Relaxed surfaces of ZnAlNO (I212121)

Miller indices refer to the conventional cell with roughly a = 4.5 Å, b = 4.5 Å, c = 8.8 Å. A slab's termination, or an adsorbate's site, needn't be the most stable one. Unless it was free, the lattice is the bulk crystal's, which may come from another functional.

A (012) slab (14 Al, 14 N, 14 O and 14 Zn atoms), relaxed in r2SCAN:
56
Lattice="4.5121 0 0 0 12.5371 0 0 0 23.6149" pbc="T T F"
Zn 3.037 12.476 6.804
O 3.286 10.704 6.904
N 3.607 1.609 7.007
N 3.157 7.734 7.045
O 3.282 4.731 7.332
Al 2.399 9.31 7.328
Zn 2.299 2.877 7.361
Al 2.412 6.199 7.406
Zn 4.511 7.907 8.445
O 1.021 6.105 8.475
Al 4.502 1.571 8.611
N 0.957 3.135 8.708
Al 4.459 4.639 8.685
N 1.199 9.403 8.677
Zn 4.508 10.954 8.768
O 1.044 0.144 8.852
O 3.347 1.52 10.084
Al 2.202 0.094 10.228
Zn 2.227 3.289 10.194
N 3.487 4.807 10.248
Al 2.203 9.522 10.242
N 3.187 11.063 10.234
Zn 2.238 6.289 10.396
O 3.32 8.087 10.382
O 1.075 9.447 11.657
Zn 4.449 11.291 11.725
N 1.251 0.202 11.807
Al 4.459 4.905 11.809
N 0.916 6.471 11.807
Al 4.459 8.036 11.806
Zn 4.449 1.65 11.889
O 1.075 3.494 11.958
O 3.32 4.854 13.233
Zn 2.238 6.652 13.219
Al 2.202 0.31 13.387
N 3.187 1.878 13.381
Al 2.203 3.419 13.373
N 3.487 8.134 13.367
Zn 2.227 9.652 13.421
O 3.347 11.421 13.531
O 1.044 0.26 14.763
Zn 4.508 1.987 14.847
N 1.199 3.538 14.938
Al 4.459 8.302 14.93
N 0.957 9.806 14.906
Al 4.502 11.37 15.004
O 1.021 6.836 15.139
Zn 4.511 5.034 15.17
Al 2.412 6.742 16.209
Al 2.399 3.632 16.287
O 3.282 8.21 16.282
Zn 2.299 10.064 16.253
N 3.157 5.207 16.569
N 3.607 11.332 16.608
O 3.286 2.237 16.711
Zn 3.037 0.465 16.811

A (102) slab (14 Al, 14 N, 14 O and 14 Zn atoms), relaxed in r2SCAN:
56
Lattice="4.5731 0 0 0 12.4483 0 0 0 23.4682" pbc="T T F"
N 4.557 2.382 6.834
O 4.245 5.396 7.034
N 4.559 8.389 7.137
O 0.058 11.598 7.175
Zn 3.61 0.795 7.255
Al 3.664 3.803 7.286
Al 3.564 6.96 7.325
Zn 3.649 10.009 7.255
Zn 1.213 2.071 8.255
N 2.238 6.975 8.545
O 2.473 3.784 8.612
Al 1.127 8.443 8.55
O 2.054 10.003 8.581
Al 1.106 11.578 8.611
N 2.279 0.544 8.698
Zn 1.148 5.392 8.749
Zn 3.404 6.74 10.143
N 4.565 11.585 10.099
Al 3.404 0.566 10.167
O 4.307 2.13 10.202
Al 3.398 3.675 10.224
O 0.193 8.353 10.163
N 4.533 5.134 10.28
Zn 3.407 10.031 10.28
N 2.249 3.725 11.646
O 2.461 0.5 11.734
Al 1.104 5.144 11.736
O 2.036 6.724 11.734
Al 1.104 8.304 11.733
Zn 1.104 11.33 11.688
Zn 1.104 2.119 11.78
N 2.249 9.723 11.823
Zn 3.407 3.417 13.189
N 4.533 8.314 13.188
Al 3.398 9.773 13.244
Al 3.404 0.434 13.301
O 0.193 5.095 13.305
Zn 3.404 6.708 13.325
O 4.307 11.318 13.266
N 4.565 1.863 13.369
Zn 1.148 8.057 14.719
N 2.279 0.456 14.77
Al 1.106 1.871 14.857
O 2.054 3.445 14.888
Al 1.127 5.005 14.918
N 2.238 6.473 14.924
O 2.473 9.665 14.856
Zn 1.213 11.378 15.213
Al 3.564 6.488 16.143
Zn 3.61 0.205 16.214
Zn 3.649 3.44 16.214
Al 3.664 9.645 16.182
O 0.058 1.851 16.294
N 4.559 5.059 16.331
O 4.245 8.052 16.434
N 4.557 11.066 16.634

A (101) slab (12 Al, 12 N, 12 O and 12 Zn atoms), relaxed in r2SCAN with the first 18 atoms held:
48
Lattice="5.3572 0 0 -1.4534 8.2713 0 0 0 25.919" pbc="T T F"
Zn 4.901 1.48 10.963
Zn 1.495 5.615 10.963
O 2.891 0.928 11.405
O -0.514 5.064 11.405
Zn 2.039 2.83 11.847
Zn 3.991 6.966 11.847
N 0.254 2.409 12.535
N 2.206 6.544 12.535
Al -0.513 4.035 12.912
Al 1.439 8.171 12.912
O 3.099 3.83 13.402
O -0.306 7.966 13.402
Al 0.196 1.172 13.892
Al 2.148 5.307 13.892
N 3.81 0.73 14.269
N 0.405 4.866 14.269
Zn 3 2.377 14.956
Zn -0.405 6.512 14.956
Zn 1.072 1.162 7.198
O 0.976 3.374 7.168
O 4.86 0.195 7.423
Zn -0.151 4.79 7.374
Zn 4.035 1.722 8.245
N 4.064 5.61 8.464
N 2.23 1.491 8.627
Al 3.363 7.248 8.824
Al 1.412 3.123 8.922
O -0.357 2.948 9.469
O 1.693 7.075 9.459
Al 2.129 0.159 9.925
Al 4.022 4.462 9.893
N -1.094 8.094 10.246
N 2.297 3.972 10.264
O 1.082 1.819 15.427
O 2.878 5.95 15.423
Zn 0.198 3.72 15.829
Zn 2.019 7.816 15.815
N 0.128 7.43 16.497
N 3.719 3.388 16.558
Al 2.818 4.945 17.006
Al 1.553 0.901 17.061
O 1.087 4.788 17.355
Al 4.297 2.131 17.717
Al -0.056 6.065 17.653
N 3.276 0.691 17.766
O 0.526 1.73 18.16
N 3.666 5.898 18.344
Zn 2.834 7.535 18.36
